Relaxed surfaces of BiPO4 (P21/m)

Miller indices refer to the conventional cell with roughly a = 4.9 Å, b = 7.1 Å, c = 4.7 Å, beta = 96.3°. A slab's termination, or an adsorbate's site, needn't be the most stable one. Unless it was free, the lattice is the bulk crystal's, which may come from another functional.

A (010) slab (4 Bi, 16 O and 4 P atoms), relaxed in r2SCAN+rVV10:
24
Lattice="4.6806 0 0 -0.5252 4.8081 0 0 0 27.4881" pbc="T T F"
O 3.306 3.928 7.263
P 2.702 3.174 8.447
Bi 0.44 0.596 8.466
O 3.079 1.681 8.516
O 1.179 3.274 8.545
O 3.359 3.955 9.668
O 0.666 1.005 10.736
P 1.224 1.815 11.931
O 2.753 1.897 11.918
O 0.734 3.28 11.935
Bi 3.413 4.19 11.987
O 0.698 1.026 13.147
O 3.458 3.783 14.341
Bi 0.742 0.618 15.502
O 3.421 1.528 15.553
O 1.402 2.911 15.57
P 2.931 2.993 15.557
O 3.489 3.803 16.752
O 0.796 0.853 17.82
O 2.976 1.534 18.943
P 1.453 1.634 19.041
O 1.076 3.127 18.973
Bi 3.716 4.213 19.022
O 0.849 0.88 20.225

A (10-1) slab (12 Bi, 48 O and 12 P atoms), relaxed in r2SCAN+rVV10:
72
Lattice="7.0774 0 0 0 12.7099 0 0 0 24.6392" pbc="T T F"
O 5.287 3.323 6.85
O 5.287 9.678 6.85
O 1.752 3.542 6.87
O 1.752 9.897 6.87
O 0.535 1.556 7.993
O 2.964 1.557 7.999
P 1.749 2.507 7.979
P 5.288 4.35 7.967
O 4.073 5.299 7.99
O 6.504 5.298 7.99
O 0.535 7.911 7.993
O 2.964 7.912 7.999
P 1.749 8.862 7.979
P 5.288 10.705 7.967
O 4.073 11.654 7.99
O 6.504 11.653 7.99
Bi 5.288 1.352 8.084
Bi 1.75 5.509 8.107
Bi 5.288 7.707 8.084
Bi 1.75 11.864 8.107
O 1.747 3.408 9.288
O 5.288 3.439 9.269
O 1.747 9.763 9.288
O 5.288 9.793 9.269
O 1.748 0.138 10.287
O 5.289 0.378 10.256
O 1.748 6.493 10.287
O 5.289 6.733 10.256
P 5.292 1.258 11.506
O 4.091 2.235 11.516
O 6.493 2.235 11.509
Bi 1.753 2.578 11.522
Bi 5.292 4.28 11.514
O 0.551 4.623 11.527
O 2.953 4.624 11.52
P 1.752 5.6 11.529
P 5.292 7.613 11.506
O 4.091 8.59 11.516
O 6.493 8.59 11.509
Bi 1.753 8.933 11.522
Bi 5.292 10.635 11.514
O 0.551 10.978 11.527
O 2.953 10.979 11.52
P 1.752 11.955 11.529
O 5.296 0.365 12.749
O 5.296 6.72 12.749
O 1.755 0.125 12.78
O 1.755 6.48 12.78
O 5.297 3.45 13.748
O 5.297 9.805 13.748
O 1.756 3.42 13.767
O 1.756 9.775 13.767
Bi 5.294 1.349 14.929
Bi 5.294 7.704 14.929
O 0.54 1.56 15.046
O 2.971 1.559 15.046
O 4.08 5.301 15.037
O 6.509 5.302 15.043
Bi 1.756 5.506 14.952
O 0.54 7.915 15.046
O 2.971 7.914 15.046
O 4.08 11.656 15.037
O 6.509 11.657 15.043
Bi 1.756 11.861 14.952
P 1.756 2.509 15.069
P 5.295 4.351 15.056
P 1.756 8.863 15.069
P 5.295 10.706 15.056
O 5.292 3.316 16.166
O 1.757 3.535 16.186
O 5.292 9.671 16.166
O 1.757 9.89 16.186

A (101) slab (8 Bi, 32 O and 8 P atoms), relaxed in r2SCAN+rVV10:
48
Lattice="7.0865 0 0 0 7.0774 0 0 0 27.3485" pbc="T T F"
O 1.337 1.769 7.498
O 5.857 1.769 7.515
P 0.083 1.769 8.311
Bi 3.787 1.769 8.326
O 3.82 4.054 8.576
O 3.82 6.562 8.576
O 0.04 0.565 9.34
O 0.04 2.973 9.34
P 3.955 5.308 9.425
Bi 0.371 5.308 9.735
O 5.302 5.308 10.245
O 4.627 1.769 10.419
O 2.868 5.308 10.559
O 2.209 1.769 10.718
Bi 0.086 1.769 11.32
P 3.527 1.769 11.513
O 0.415 4.125 11.69
O 0.415 6.492 11.69
O 3.677 0.559 12.448
O 3.677 2.979 12.448
P 0.525 5.308 12.702
Bi 3.94 5.308 12.653
O 1.874 5.308 13.431
O 1.205 1.769 13.611
O 6.511 5.308 13.738
O 5.842 1.769 13.917
P 0.104 1.769 14.647
Bi 3.775 1.769 14.696
O 4.038 4.098 14.901
O 4.038 6.518 14.901
O 0.214 0.586 15.659
O 0.214 2.953 15.659
P 4.189 5.308 15.835
Bi 0.543 5.308 16.028
O 5.507 5.308 16.631
O 4.847 1.769 16.789
O 3.089 5.308 16.929
O 2.413 1.769 17.104
Bi 0.258 1.769 17.614
P 3.76 1.769 17.924
O 0.589 4.104 18.009
O 0.589 6.512 18.009
O 3.896 0.515 18.773
O 3.896 3.024 18.773
P 0.546 5.308 19.038
Bi 3.928 5.308 19.022
O 1.859 5.308 19.834
O 6.379 5.308 19.851
